Relaxed structures: P42/nmc ZrO2(001) on F-43m BN(100)

1 cell of ZrO2(001) on 2 of BN(100), with [010] along [001]; the film is strained by +0.4% and +0.4% in the plane and +0.0% along its normal. The learned potential PET-MAD placed the film on the substrate, for up to three pairs of terminations. DFT then relaxed up to 6 Å on each side of the interface, with the rest of the substrate held and the rest of the film rigid, and the same atoms of each slab alone.

The interface (16 B, 16 N, 14 O and 7 Zr atoms), relaxed in r2SCAN+rVV10:
53
Lattice="2.5531 2.5531 0 -2.5531 2.5531 0 0 0 46.08" pbc="T T F"
N -0.002 3.834 6.896
B -0.996 3.83 7.85
B 0.99 3.831 7.85
N -1.277 2.553 8.675
N 1.275 2.553 8.675
B 0 0.021 9.599
B 0 2.533 9.599
N -0.001 1.276 10.489
N -0.001 3.83 10.48
B -1.276 1.276 11.389
B 1.276 1.276 11.389
N -1.277 2.553 12.292
N 1.277 2.553 12.292
B 0 0 13.194
B 0 2.553 13.194
N 0 1.276 14.097
N 0 3.83 14.097
B -1.276 1.276 15
B 1.276 1.276 15
N -1.277 2.553 15.902
N 1.277 2.553 15.902
B 0 0 16.805
B 0 2.553 16.805
N 0 1.276 17.707
N 0.001 3.83 17.706
B 1.279 1.282 18.608
B 1.275 3.824 18.608
N -1.274 2.553 19.501
N 1.278 2.553 19.517
B 0.04 0.04 20.412
B -0.036 2.511 20.416
N 0 1.278 21.321
O -0.002 3.836 21.276
Zr 1.313 2.663 22.715
O -0.004 1.369 23.908
O 0.012 3.919 24.015
Zr -1.266 2.643 25.228
O 0.014 1.377 26.349
O 0.013 3.929 26.686
Zr 1.286 2.65 27.794
O 0.012 1.372 28.828
O 0.011 3.924 29.361
Zr -1.268 2.647 30.395
O 0.011 1.373 31.429
O 0.01 3.926 31.962
Zr 1.286 2.65 32.996
O 0.015 1.369 33.997
O 0.014 3.925 34.613
Zr -1.273 2.655 35.611
O 0.025 1.397 36.575
O 0.029 3.957 37.318
Zr 1.302 2.677 38.247
O 0.023 1.403 39.188

The strained slab of P42/nmc ZrO2(001) alone (14 O and 7 Zr atoms), relaxed in r2SCAN+rVV10:
21
Lattice="2.5531 2.5531 0 -2.5531 2.5531 0 0 0 30.72" pbc="T T F"
O 0.007 3.957 6.575
Zr 1.281 2.682 7.508
O 0.012 1.398 8.437
O 0.015 3.947 9.177
Zr -1.263 2.671 10.145
O 0.016 1.397 11.143
O 0.012 3.947 11.751
Zr 1.268 2.651 12.759
O -0.005 1.373 13.793
O -0.006 3.925 14.326
Zr -1.285 2.648 15.36
O -0.006 1.374 16.394
O -0.007 3.927 16.927
Zr 1.268 2.651 17.961
O -0.002 1.37 18.962
O -0.003 3.926 19.578
Zr -1.29 2.656 20.576
O 0.008 1.399 21.54
O 0.012 3.958 22.283
Zr 1.284 2.678 23.212
O 0.005 1.405 24.153

The interface (16 B, 16 N, 14 O and 7 Zr atoms), relaxed in r2SCAN+rVV10:
53
Lattice="2.5531 2.5531 0 -2.5531 2.5531 0 0 0 46.08" pbc="T T F"
B 2.55 2.555 7.03
N -0.001 1.27 7.414
N -0.001 3.839 7.411
B -1.276 1.277 8.319
B 1.276 1.277 8.318
N -1.264 2.553 9.226
N 1.264 2.553 9.226
B 0 0 10.133
B 0.001 2.554 10.133
N 0 1.276 11.023
N 0 3.83 11.023
B -1.276 1.276 11.925
B 1.276 1.276 11.925
N -1.277 2.553 12.828
N 1.277 2.553 12.828
B 0 0 13.73
B 0 2.553 13.73
N 0 1.276 14.633
N 0 3.83 14.633
B -1.276 1.276 15.536
B 1.276 1.276 15.536
N -1.277 2.553 16.438
N 1.277 2.553 16.438
B 0 2.557 17.34
B 2.553 2.553 17.339
N -0.001 1.27 18.241
N 0 3.835 18.24
B 1.264 1.282 19.148
B -1.269 1.3 19.15
N -1.276 2.545 20.045
N 1.252 2.523 20.065
B -0.026 2.761 20.625
O 0.096 3.386 21.836
Zr 2.02 2.701 22.392
O 0.746 1.45 23.409
O 0.815 4.055 23.981
Zr -0.462 2.758 24.991
O 0.852 1.524 26.013
O 0.855 4.078 26.567
Zr 2.111 2.782 27.591
O 0.838 1.504 28.625
O 0.837 4.056 29.158
Zr -0.442 2.779 30.192
O 0.837 1.505 31.226
O 0.836 4.058 31.759
Zr 2.111 2.782 32.793
O 0.841 1.501 33.794
O 0.84 4.058 34.41
Zr -0.447 2.788 35.408
O 0.851 1.53 36.372
O 0.855 4.089 37.115
Zr 2.127 2.809 38.044
O 0.848 1.536 38.985
